Relaxed crystal structures

Cs2V5O13 (I4mm), relaxed in r2SCAN+U:
{"group": "I4mm", "cell": {"a": 7.812, "c": 11.732}, "sites": [["Cs", "4b", 0, 0.5, 0], ["V", "2a", 0, 0, 0.1046], ["V", "8c", 0.2228, 0.2228, 0.7512], ["O", "2a", 0, 0, 0.9687], ["O", "8c", 0.17, 0.17, 0.1477], ["O", "8c", 0.2147, 0.2147, 0.3745], ["O", "8d", 0.2666, 0, 0.7333]]}

V5O9 (P-1), relaxed in r2SCAN+U:
{"group": "P-1", "cell": {"a": 5.5, "b": 6.962, "c": 8.405, "alpha": 70.55, "beta": 74.75, "gamma": 71.83}, "sites": [["V", "1a", 0, 0, 0], ["V", "1c", 0, 0.5, 0], ["V", "2i", 0.2659, 0.1832, 0.5754], ["V", "2i", 0.2781, 0.6776, 0.5833], ["V", "2i", 0.3599, 0.6634, 0.1962], ["V", "2i", 0.3594, 0.1449, 0.2125], ["O", "2i", 0.0281, 0.688, 0.756], ["O", "2i", 0.0636, 0.7022, 0.4194], ["O", "2i", 0.0907, 0.696, 0.0789], ["O", "2i", 0.2526, 0.9631, 0.136], ["O", "2i", 0.2873, 0.9961, 0.7942], ["O", "2i", 0.3113, 0.9643, 0.4647], ["O", "2i", 0.3718, 0.3498, 0.9772], ["O", "2i", 0.4087, 0.3488, 0.3269], ["O", "2i", 0.419, 0.3679, 0.633]]}

V4O7 (P-1), relaxed in r2SCAN+U:
{"group": "P-1", "cell": {"a": 5.553, "b": 6.854, "c": 6.966, "alpha": 63.31, "beta": 71.54, "gamma": 76.48}, "sites": [["V", "2i", 0.193, 0.0972, 0.2565], ["V", "2i", 0.1868, 0.102, 0.7542], ["V", "2i", 0.2754, 0.632, 0.5925], ["V", "2i", 0.2776, 0.6259, 0.0894], ["O", "2i", 0.03, 0.1689, 0.0155], ["O", "2i", 0.0851, 0.4001, 0.2513], ["O", "2i", 0.1655, 0.7725, 0.3021], ["O", "2i", 0.201, 0.944, 0.5726], ["O", "2i", 0.3576, 0.3294, 0.593], ["O", "2i", 0.4041, 0.525, 0.8496], ["O", "2i", 0.4528, 0.8902, 0.8709]]}
